Relaxed surfaces of SrBi2O6 (P-31m)

Miller indices refer to the conventional cell with roughly a = 5.5 Å, c = 5.3 Å. A slab's termination, or an adsorbate's site, needn't be the most stable one. Unless it was free, the lattice is the bulk crystal's, which may come from another functional.

A (10-11) slab with OH added as an adsorbate (6 Bi, 1 H, 19 O and 3 Sr atoms, net moment 1 μB), relaxed in r2SCAN with the first 18 atoms held:
29
Lattice="5.571 0 0 2.7855 7.2179 0 0 0 25.0637" pbc="T T F"
O 4.426 6.302 6.495
O 6.265 2.061 6.625
Bi 5.644 0.294 7.22
O 7.363 5.65 7.3
Sr 2.65 3.215 7.726
O 3.75 0.933 7.92
Bi 5.571 6.273 8.226
O 4.866 4.312 8.685
O 1.076 0.07 9.02
O 1.756 3.149 10.05
O 6.325 6.069 10.198
Bi 5.565 4.153 10.666
O 4.537 2.324 10.97
Sr 0 0 11.282
O 3.819 4.894 11.594
Bi 2.791 3.065 11.897
O 2.032 1.149 12.366
O 6.6 4.069 12.514
O 7.317 7.137 13.725
O 3.525 2.903 13.841
Bi 2.789 0.969 14.348
Sr 5.505 4.077 14.738
O 4.517 6.406 14.691
O 1.033 1.8 15.195
O 7.52 5.264 15.632
Bi 8.354 7.216 15.628
O 3.848 1.057 16.144
O 3.472 6.89 17.536
H 1.535 0.132 17.617

A (10-11) slab with OH added as an adsorbate (6 Bi, 1 H, 19 O and 3 Sr atoms, net moment 1 μB), relaxed in r2SCAN with the first 18 atoms held:
29
Lattice="5.571 0 0 2.7855 7.2179 0 0 0 25.0637" pbc="T T F"
O 4.426 6.302 6.495
O 6.265 2.061 6.625
Bi 5.644 0.294 7.22
O 7.363 5.65 7.3
Sr 2.65 3.215 7.726
O 3.75 0.933 7.92
Bi 5.571 6.273 8.226
O 4.866 4.312 8.685
O 1.076 0.07 9.02
O 1.756 3.149 10.05
O 6.325 6.069 10.198
Bi 5.565 4.153 10.666
O 4.537 2.324 10.97
Sr 0 0 11.282
O 3.819 4.894 11.594
Bi 2.791 3.065 11.897
O 2.032 1.149 12.366
O 6.6 4.069 12.514
O 7.343 7.216 13.74
O 3.464 2.918 13.886
Bi 2.758 0.941 14.339
O 4.525 6.321 14.574
Sr 5.534 4.016 14.734
O 1.003 1.764 15.18
Bi 2.765 7.131 15.608
O 7.302 5.116 16.113
O 3.651 0.811 16.219
H 6.01 6.33 16.812
O 6.249 5.392 17.042

A (10-11) slab (6 Bi, 18 O and 3 Sr atoms), relaxed in HSE06+D4 with the first 18 atoms held:
27
Lattice="5.571 0 0 2.7855 7.2179 0 0 0 25.0637" pbc="T T F"
O 4.426 6.302 6.495
O 6.265 2.061 6.625
Bi 5.644 0.294 7.22
O 7.363 5.65 7.3
Sr 2.65 3.215 7.726
O 3.75 0.933 7.92
Bi 5.571 6.273 8.226
O 4.866 4.312 8.685
O 1.076 0.07 9.02
O 1.756 3.149 10.05
O 6.325 6.069 10.198
Bi 5.565 4.153 10.666
O 4.537 2.324 10.97
Sr 0 0 11.282
O 3.819 4.894 11.594
Bi 2.791 3.065 11.897
O 2.032 1.149 12.366
O 6.6 4.069 12.514
O 7.273 7.173 13.493
O 3.484 2.885 13.849
Bi 2.78 0.936 14.3
O 4.605 6.296 14.581
Sr 5.692 4.011 14.802
O 0.989 1.541 15.21
Bi 2.714 6.928 15.257
O 2.104 5.174 15.85
O 3.929 0.885 15.995

A (10-11) slab with OH added as an adsorbate (6 Bi, 1 H, 19 O and 3 Sr atoms, net moment 1 μB), relaxed in HSE06+D4 with the first 18 atoms held:
29
Lattice="5.571 0 0 2.7855 7.2179 0 0 0 25.0637" pbc="T T F"
O 4.426 6.302 6.495
O 6.265 2.061 6.625
Bi 5.644 0.294 7.22
O 7.363 5.65 7.3
Sr 2.65 3.215 7.726
O 3.75 0.933 7.92
Bi 5.571 6.273 8.226
O 4.866 4.312 8.685
O 1.076 0.07 9.02
O 1.756 3.149 10.05
O 6.325 6.069 10.198
Bi 5.565 4.153 10.666
O 4.537 2.324 10.97
Sr 0 0 11.282
O 3.819 4.894 11.594
Bi 2.791 3.065 11.897
O 2.032 1.149 12.366
O 6.6 4.069 12.514
O 4.539 0.013 13.665
O 3.476 2.887 13.852
Bi 2.759 0.935 14.299
O 4.531 6.323 14.524
Sr 5.536 4.001 14.721
O 1.015 1.733 15.133
Bi 2.762 7.108 15.489
O 7.382 5.097 15.976
O 3.682 0.772 16.142
H 6.089 6.267 16.752
O 6.318 5.318 16.903
